Relaxed structures: P31c Si3N4(10-10) on Pnma LaFeO3(100)

1 cell of Si3N4(10-10) on 1 of LaFeO3(100), with [0001] along [001]; the film is strained by +1.0% and −1.4% in the plane and +0.1% along its normal. The learned potential PET-MAD placed the film on the substrate, for up to three pairs of terminations. DFT then relaxed up to 6 Å on each side of the interface, with the rest of the substrate held and the rest of the film rigid, and the same atoms of each slab alone.

The interface (14 Fe, 14 La, 48 N, 42 O and 36 Si atoms), relaxed in r2SCAN+rVV10:
154
Lattice="5.5332 0 0 0 7.8196 0 0 0 53.76" pbc="T T F"
O 3.807 0.089 7.219
O 3.803 3.819 7.218
La 2.934 5.866 8.049
O 0.402 1.957 8.089
Fe 5.383 0.086 8.263
La 2.817 1.957 8.271
Fe 5.381 3.827 8.262
O 5.338 5.861 8.255
O 1.54 4.141 9.289
O 1.538 7.588 9.285
O 4.352 0.262 9.857
O 4.351 3.643 9.855
La 0.08 5.864 10.739
Fe 2.748 0.021 10.919
O 2.384 1.955 10.881
Fe 2.749 3.89 10.919
O 3.104 5.865 10.907
La 5.513 1.955 11.123
O 1.223 4.206 12.142
O 1.223 7.522 12.143
O 3.972 0.311 12.483
O 3.972 3.599 12.483
La 2.731 5.865 13.521
O 0.413 1.955 13.609
Fe 0 0 13.686
Fe 0 3.91 13.686
O 5.12 5.865 13.764
La 2.802 1.955 13.852
O 1.561 4.221 14.89
O 1.561 7.508 14.89
O 4.328 0.311 15.255
O 4.328 3.599 15.255
La 0.035 5.865 16.292
O 2.353 1.955 16.381
Fe 2.767 0 16.458
Fe 2.767 3.91 16.458
O 3.18 5.865 16.536
La 5.498 1.955 16.624
O 1.206 4.221 17.662
O 1.206 7.508 17.662
O 3.972 0.311 18.027
O 3.972 3.599 18.027
La 2.731 5.865 19.064
Fe 0 0 19.23
O 0.413 1.955 19.152
Fe 0 3.91 19.23
O 5.12 5.865 19.308
La 2.802 1.955 19.396
O 1.561 4.221 20.434
O 1.561 7.508 20.434
O 4.337 0.353 20.754
O 4.338 3.583 20.79
O 3.168 5.837 21.814
La 0.015 5.863 21.829
Fe 2.837 7.748 21.947
O 2.491 1.937 22.032
Fe 2.795 3.935 22.017
La 0.055 2.007 22.067
O 1.191 4.251 23.171
O 1.321 7.486 23.263
O 4.137 7.717 23.484
O 4.022 3.855 23.652
O 0.333 1.914 24.383
La 2.562 5.794 24.488
La 2.874 1.756 24.675
Fe 0.119 0.073 24.794
Fe 5.527 3.72 25.091
O 0.188 5.779 25.599
O 1.812 3.509 25.913
O 1.841 0.284 26.256
N 4.596 0.164 26.36
N 4.353 2.929 26.484
N 3.293 5.53 26.563
Si 4.707 6.34 26.86
Si 3.011 3.943 26.962
Si 4.66 1.495 27.423
Si 1.915 0.449 27.903
N 0.53 1.388 28.399
N 3.269 1.381 28.428
N 2.726 4.029 28.621
N 4.741 6.161 28.585
N 1.892 6.806 28.864
Si 3.149 5.634 29.146
Si 3.082 2.652 29.587
Si 0.408 6.574 29.741
Si 0.329 1.693 30.107
N 4.615 2.862 30.386
N 1.836 2.317 30.706
N 0.04 0.113 30.751
N 0.611 5.285 30.881
N 3.379 5.292 30.854
Si 4.763 4.349 31.289
Si 2.01 5.366 31.887
Si 1.985 2.398 32.418
Si 0.358 7.727 32.447
N 1.873 6.901 32.692
N 0.581 1.554 32.976
N 3.348 1.552 33.023
N 1.989 4.03 33
N 4.755 4.031 32.999
N 4.641 6.902 33.309
Si 4.75 2.399 33.581
Si 3.125 7.727 33.553
Si 4.75 5.362 34.112
Si 1.984 4.336 34.704
N 0.58 5.246 35.14
N 3.341 5.299 35.112
N 2.805 0.126 35.237
N 4.636 2.328 35.312
N 1.873 2.866 35.62
Si 3.121 1.698 35.891
Si 3.119 6.585 36.262
Si 0.354 2.675 36.453
Si 0.353 5.608 36.825
N 4.639 6.777 37.094
N 1.869 6.239 37.404
N 0.039 4.035 37.478
N 3.348 1.338 37.577
N 0.579 1.387 37.601
Si 4.753 0.427 38.01
Si 1.984 1.452 38.604
Si 1.985 6.308 39.135
Si 0.358 3.817 39.163
N 1.873 2.992 39.408
N 1.989 0.12 39.716
N 4.755 0.121 39.715
N 0.581 5.463 39.692
N 3.348 5.461 39.739
N 4.641 2.993 40.025
Si 3.125 3.817 40.269
Si 4.75 6.309 40.297
Si 4.75 1.452 40.828
Si 1.931 0.407 41.428
N 3.311 1.375 41.787
N 0.54 1.328 41.888
N 2.807 4.06 41.934
N 4.642 6.283 42.04
N 1.783 6.756 42.328
Si 3.097 5.672 42.538
Si 3.11 2.668 42.897
Si 0.319 6.507 43.313
Si 0.339 1.69 43.574
N 4.58 2.829 43.821
N 1.88 2.341 44.031
N 3.334 5.501 44.184
N 0.195 0.125 44.359
N 0.501 5.125 44.49
Si 4.465 4.328 44.723
Si 2.088 5.348 45.393
Si 2.192 2.561 45.699
Si 1.053 0.105 45.9
N 3.118 3.932 45.998
N 1.872 6.626 46.404
N 1.249 1.608 46.595

The strained slab of P31c Si3N4(10-10) alone (48 N and 36 Si atoms), relaxed in r2SCAN+rVV10:
84
Lattice="5.5332 0 0 0 7.8196 0 0 0 33.6" pbc="T T F"
N 4.035 5.484 6.556
N 4.601 2.676 6.729
N 0.341 0.013 7.164
Si 3.833 3.991 7.259
Si 4.959 6.454 7.455
Si 4.848 1.422 7.764
Si 1.687 0.402 8.419
N 3.256 1.201 8.662
N 2.967 4.018 8.79
N 0.565 1.587 8.967
N 4.628 6.245 9.121
N 1.798 6.712 9.314
Si 3.093 5.582 9.583
Si 3.079 2.581 9.841
Si 0.331 6.566 10.252
Si 0.327 1.75 10.618
N 4.543 2.829 10.825
N 1.874 2.362 11.115
N 0.05 0.136 11.219
N 3.286 5.218 11.268
N 0.527 5.271 11.364
Si 4.68 4.303 11.727
Si 1.956 5.34 12.334
Si 1.99 2.384 12.859
Si 0.363 7.712 12.887
N 1.878 6.887 13.133
N 0.586 1.539 13.416
N 1.994 4.015 13.441
N 4.76 4.017 13.439
N 3.354 1.537 13.463
N 4.646 6.888 13.749
Si 4.755 2.385 14.021
Si 3.13 7.712 13.993
Si 4.755 5.348 14.553
Si 1.99 4.322 15.145
N 0.585 5.232 15.58
N 3.347 5.284 15.553
N 2.81 0.111 15.678
N 4.641 2.313 15.752
N 1.879 2.851 16.061
Si 3.126 1.683 16.331
Si 3.125 6.57 16.703
Si 0.359 2.66 16.893
Si 0.358 5.594 17.265
N 4.644 6.762 17.535
N 1.875 6.224 17.845
N 0.044 4.02 17.918
N 3.353 1.323 18.017
N 0.584 1.372 18.041
Si 4.759 0.412 18.451
Si 1.989 1.437 19.044
Si 0.363 3.803 19.603
Si 1.99 6.293 19.575
N 1.878 2.977 19.849
N 0.586 5.449 20.132
N 1.994 0.105 20.157
N 4.76 0.107 20.156
N 3.354 5.447 20.18
N 4.646 2.978 20.466
Si 3.13 3.803 20.71
Si 4.755 6.295 20.738
Si 4.755 1.438 21.269
Si 1.937 0.392 21.868
N 3.317 1.361 22.228
N 0.545 1.313 22.328
N 2.812 4.045 22.375
N 4.647 6.269 22.48
N 1.788 6.741 22.769
Si 3.102 5.658 22.978
Si 3.115 2.654 23.338
Si 0.324 6.492 23.753
Si 0.344 1.676 24.014
N 4.585 2.814 24.261
N 1.886 2.326 24.471
N 3.339 5.487 24.625
N 0.201 0.11 24.8
N 0.507 5.111 24.93
Si 4.471 4.313 25.164
Si 2.093 5.334 25.834
Si 2.197 2.546 26.139
Si 1.058 0.09 26.341
N 3.124 3.917 26.438
N 1.877 6.612 26.844
N 1.254 1.593 27.035

The interface (14 Fe, 14 La, 48 N, 42 O and 36 Si atoms), relaxed in r2SCAN+rVV10:
154
Lattice="5.5332 0 0 0 7.8196 0 0 0 53.76" pbc="T T F"
O 2.05 3.878 7.123
O 3.826 0.021 7.18
O 0.181 1.993 8.116
Fe 0.411 3.865 8.071
O 5.289 5.624 8.07
La 2.92 5.769 8.15
Fe 5.365 0.057 8.192
La 2.816 1.887 8.234
O 1.488 7.561 9.067
O 4.061 3.632 9.582
O 1.283 4.092 9.713
O 4.355 0.176 9.827
O 2.352 1.876 10.84
La 0.024 5.834 10.765
Fe 2.728 3.854 10.936
O 3.069 5.876 10.895
Fe 2.776 0.005 10.962
La 5.479 2.037 10.984
O 1.2 7.496 12.088
O 1.254 4.212 12.232
O 3.972 0.311 12.461
O 3.972 3.599 12.461
La 2.731 5.865 13.499
O 0.413 1.955 13.587
Fe 0 0 13.665
Fe 0 3.91 13.665
O 5.12 5.865 13.743
La 2.802 1.955 13.831
O 1.561 4.221 14.869
O 1.561 7.508 14.869
O 4.328 0.311 15.233
O 4.328 3.599 15.233
La 0.035 5.865 16.271
Fe 2.767 0 16.437
O 2.353 1.955 16.359
Fe 2.767 3.91 16.437
O 3.18 5.865 16.515
La 5.498 1.955 16.603
O 1.206 4.221 17.64
O 1.206 7.508 17.64
O 3.972 0.311 18.005
O 3.972 3.599 18.005
La 2.731 5.865 19.043
O 0.413 1.955 19.131
Fe 0 0 19.209
Fe 0 3.91 19.209
O 5.12 5.865 19.287
La 2.802 1.955 19.375
O 1.561 4.221 20.412
O 1.561 7.508 20.412
O 4.345 3.631 20.747
O 4.364 0.224 20.815
O 2.426 1.952 21.78
La 0 5.909 21.796
Fe 2.805 3.901 21.945
Fe 2.776 0.025 22.023
La 5.526 1.86 22.122
O 3.069 5.851 22.073
O 1.266 7.802 23.232
O 1.319 3.873 23.347
O 4.115 3.451 23.393
O 4.008 0.354 23.662
O 5.22 5.873 24.18
La 2.348 6 24.536
Fe 5.411 4.105 24.601
La 2.674 2.076 24.782
Fe 5.086 7.523 25.273
O 0.656 1.434 25.708
O 2.245 4.072 26.078
N 4.79 3.592 26.281
O 0.904 6.606 26.425
N 3.727 6.201 26.468
N 3.894 0.97 26.564
Si 5.194 2.058 26.875
Si 3.549 4.564 26.944
Si 3.637 7.459 27.591
Si 0.854 6.563 28.06
N 0.041 2.264 28.542
N 5.01 7.395 28.639
N 2.24 7.465 28.556
N 3.692 4.412 28.66
N 0.973 5.023 28.895
Si 5.257 3.854 29.205
Si 5.257 0.938 29.648
Si 2.462 4.848 29.799
Si 2.486 7.802 30.226
N 3.739 1.151 30.475
N 0.983 0.648 30.786
N 2.776 6.208 30.837
N 5.033 3.514 30.903
N 2.249 3.577 30.962
Si 3.616 2.627 31.371
Si 0.845 3.642 31.963
Si 0.842 0.679 32.499
Si 2.469 6.008 32.527
N 0.954 5.183 32.773
N 0.838 2.311 33.081
N 3.606 2.312 33.08
N 2.247 7.654 33.056
N 5.012 7.652 33.104
N 3.72 5.184 33.39
Si 5.236 6.008 33.633
Si 3.61 0.681 33.661
Si 3.611 3.643 34.193
Si 0.843 2.617 34.785
N 2.247 3.527 35.221
N 5.019 3.58 35.193
N 0.022 6.226 35.318
N 3.724 0.609 35.392
N 0.954 1.147 35.701
Si 5.24 7.799 35.972
Si 5.241 4.866 36.343
Si 2.473 0.956 36.533
Si 2.474 3.889 36.906
N 3.722 5.058 37.175
N 0.958 4.52 37.485
N 2.788 2.316 37.558
N 5.012 7.439 37.657
N 2.248 7.488 37.681
Si 3.607 6.528 38.091
Si 0.843 7.553 38.684
Si 2.469 2.098 39.243
Si 0.842 4.589 39.215
N 0.954 1.273 39.489
N 2.247 3.745 39.773
N 5.012 3.743 39.82
N 0.838 6.221 39.797
N 3.606 6.222 39.796
N 3.72 1.274 40.106
Si 5.236 2.098 40.35
Si 3.61 4.59 40.378
Si 3.611 7.553 40.909
Si 0.896 6.508 41.508
N 5.049 7.476 41.868
N 0.02 2.341 42.015
N 2.287 7.428 41.968
N 3.719 4.564 42.12
N 1.044 5.037 42.409
Si 5.264 3.953 42.618
Si 5.25 0.95 42.978
Si 2.508 4.788 43.394
Si 2.488 7.791 43.654
N 3.781 1.11 43.901
N 0.947 0.622 44.111
N 5.026 3.782 44.265
N 2.632 6.226 44.44
N 2.326 3.406 44.57
Si 3.895 2.609 44.804
Si 0.739 3.629 45.474
Si 0.635 0.842 45.779
Si 1.774 6.206 45.981
N 5.242 2.213 46.079
N 0.955 4.907 46.484
N 1.578 7.709 46.676

The interface (14 Fe, 14 La, 48 N, 42 O and 36 Si atoms), relaxed in r2SCAN+rVV10:
154
Lattice="5.5332 0 0 0 7.8196 0 0 0 53.76" pbc="T T F"
O 2.05 3.878 7.123
O 3.826 0.021 7.18
O 0.181 1.993 8.116
Fe 0.411 3.865 8.071
O 5.289 5.624 8.07
La 2.92 5.769 8.15
Fe 5.365 0.057 8.192
La 2.816 1.887 8.234
O 1.488 7.561 9.067
O 4.061 3.632 9.582
O 1.283 4.092 9.712
O 4.355 0.176 9.827
O 2.352 1.876 10.84
La 0.024 5.834 10.764
Fe 2.728 3.854 10.936
O 3.069 5.876 10.895
Fe 2.776 0.005 10.962
La 5.479 2.037 10.984
O 1.2 7.496 12.088
O 1.254 4.212 12.231
O 3.972 0.311 12.461
O 3.972 3.599 12.461
La 2.731 5.865 13.499
O 0.413 1.955 13.587
Fe 0 0 13.665
Fe 0 3.91 13.665
O 5.12 5.865 13.743
La 2.802 1.955 13.831
O 1.561 4.221 14.868
O 1.561 7.508 14.868
O 4.328 0.311 15.233
O 4.328 3.599 15.233
La 0.035 5.865 16.271
Fe 2.767 0 16.437
O 2.353 1.955 16.359
Fe 2.767 3.91 16.437
O 3.18 5.865 16.514
La 5.498 1.955 16.602
O 1.206 4.221 17.64
O 1.206 7.508 17.64
O 3.972 0.311 18.005
O 3.972 3.599 18.005
La 2.731 5.865 19.043
O 0.413 1.955 19.131
Fe 0 0 19.209
Fe 0 3.91 19.209
O 5.12 5.865 19.286
La 2.802 1.955 19.374
O 1.561 4.221 20.412
O 1.561 7.508 20.412
O 4.303 3.601 20.713
O 4.351 0.319 20.823
La 0.033 5.794 21.808
O 3.207 5.924 21.901
Fe 2.724 7.788 21.92
O 2.49 1.962 22.003
Fe 2.798 4.025 22.035
La 5.498 2.005 22.129
O 1.126 7.602 22.917
O 4.248 3.818 23.367
O 1.307 4.022 23.37
O 4.478 0.916 24.09
Fe 0.461 7.79 24.626
La 2.771 2.488 24.839
Fe 5.407 4.317 24.801
O 5.528 6.104 25.122
O 1.948 0.464 25.525
O 0.424 2.787 25.832
O 3.684 4.369 26.025
La 3.517 6.931 26.477
Si 0.637 2.559 27.456
Si 3.499 4.101 27.67
N 2.299 2.893 27.772
N 0.825 0.976 28.226
N 3.717 0.556 28.346
N 4.989 3.466 28.273
N 3.091 5.602 28.278
Si 2.405 1.464 28.802
Si 5.092 0.54 29.33
Si 3.499 5.964 29.89
Si 5.107 3.464 30.018
N 5.052 6.781 30.093
N 2.369 1.843 30.502
N 5.119 1.821 30.538
N 0.969 4.314 30.523
N 3.74 4.347 30.557
N 2.251 6.813 30.756
Si 0.743 5.971 31.027
Si 2.366 3.477 31.098
Si 2.361 0.507 31.609
Si 5.127 1.508 32.221
N 0.959 0.558 32.622
N 3.721 0.598 32.646
N 0.421 5.738 32.721
N 2.234 3.517 32.824
N 5.009 2.991 33.123
Si 0.723 4.159 33.393
Si 0.722 7.091 33.764
Si 3.49 3.181 33.955
Si 3.489 0.248 34.327
N 2.241 6.899 34.596
N 5.005 7.437 34.906
N 3.175 1.821 34.98
N 0.951 4.519 35.079
N 3.715 4.469 35.103
Si 2.356 5.429 35.513
Si 5.12 4.405 36.106
Si 5.121 7.368 36.637
Si 3.494 2.039 36.665
N 5.009 2.865 36.91
N 0.951 0.395 37.241
N 3.716 0.393 37.194
N 2.357 5.735 37.217
N 5.125 5.736 37.218
N 2.244 2.864 37.527
Si 0.727 2.039 37.771
Si 2.353 7.367 37.799
Si 2.352 4.404 38.33
Si 5.12 5.43 38.922
N 0.944 4.467 39.33
N 3.716 4.52 39.358
N 0.407 1.821 39.455
N 2.239 7.438 39.53
N 5.009 6.9 39.839
Si 0.723 0.249 40.109
Si 0.722 3.181 40.481
Si 3.49 7.091 40.671
Si 3.489 4.158 41.043
N 2.241 2.989 41.313
N 5.005 3.527 41.623
N 3.175 5.731 41.696
N 0.946 0.578 41.786
N 3.719 0.566 41.767
Si 2.351 1.491 42.187
Si 5.096 0.48 42.798
Si 5.081 3.443 43.339
Si 3.466 5.963 43.428
N 4.951 6.852 43.735
N 2.369 1.784 43.868
N 5.072 1.812 43.874
N 3.664 4.282 43.86
N 0.821 4.15 44.206
Si 2.317 3.409 44.364
N 2.25 6.741 44.364
Si 2.368 0.492 45.035
Si 0.577 6.601 45.072
Si 5.169 1.405 45.548
N 0.874 0.373 45.816
Si 0.556 4.195 46.016
N 3.582 0.96 46.168
N 2.18 3.475 46.181
N 0.105 5.689 46.366
N 5.082 2.892 46.507
Si 3.448 2.572 46.668

The strained slab of P31c Si3N4(10-10) alone (48 N and 36 Si atoms), relaxed in r2SCAN+rVV10:
84
Lattice="5.5332 0 0 0 7.8196 0 0 0 32" pbc="T T F"
Si 0.695 2.608 6.539
N 2.325 2.922 6.696
N 2.897 5.714 6.826
N 0.825 0.995 7.041
N 4.962 3.506 7.02
Si 3.344 4.218 7.194
N 3.651 0.401 7.388
Si 2.412 1.434 7.657
Si 3.356 6.626 8.126
Si 5.146 0.519 8.172
Si 5.102 3.425 8.837
N 5.026 6.763 8.834
N 3.599 4.166 8.995
N 2.312 1.834 9.335
N 0.91 4.301 9.344
N 5.143 1.801 9.35
N 2.185 6.882 9.448
Si 0.711 5.983 9.765
Si 2.324 3.466 9.874
Si 2.333 0.497 10.408
Si 5.12 1.501 11.029
N 0.959 0.581 11.447
N 3.712 0.595 11.431
N 0.435 5.755 11.487
N 2.258 3.565 11.594
N 5.01 3.002 11.905
Si 0.724 4.17 12.176
Si 0.723 7.103 12.547
Si 3.49 3.193 12.738
Si 3.489 0.26 13.11
N 2.242 6.911 13.379
N 5.006 7.449 13.689
N 3.175 1.833 13.763
N 0.952 4.53 13.862
N 3.715 4.481 13.886
Si 2.357 5.441 14.296
Si 5.12 4.417 14.889
Si 3.495 2.051 15.448
Si 5.121 7.38 15.42
N 5.01 2.877 15.694
N 0.952 0.407 16.024
N 3.717 0.405 15.977
N 2.358 5.747 16
N 5.125 5.748 16.002
N 2.244 2.876 16.31
Si 0.728 2.051 16.554
Si 2.353 7.379 16.582
Si 2.353 4.416 17.113
Si 5.121 5.442 17.705
N 0.945 4.479 18.113
N 3.716 4.532 18.141
N 0.408 1.833 18.238
N 2.239 7.45 18.313
N 5.01 6.912 18.622
Si 0.724 0.261 18.892
Si 0.723 3.193 19.264
Si 3.49 7.103 19.454
Si 3.489 4.17 19.826
N 2.242 3.001 20.096
N 5.006 3.539 20.405
N 3.72 0.578 20.549
N 3.175 5.743 20.479
N 0.947 0.59 20.569
Si 2.352 1.502 20.97
Si 5.096 0.492 21.581
Si 5.082 3.455 22.122
Si 3.466 5.975 22.211
N 4.951 6.864 22.518
N 3.665 4.294 22.643
N 2.37 1.796 22.651
N 5.072 1.824 22.657
N 0.822 4.162 22.989
Si 2.318 3.421 23.147
N 2.25 6.753 23.147
Si 2.369 0.504 23.818
Si 0.578 6.613 23.855
Si 5.17 1.416 24.331
N 0.875 0.385 24.599
Si 0.557 4.207 24.799
N 3.583 0.972 24.951
N 2.181 3.487 24.964
N 0.106 5.701 25.149
N 5.082 2.903 25.29
Si 3.449 2.584 25.451
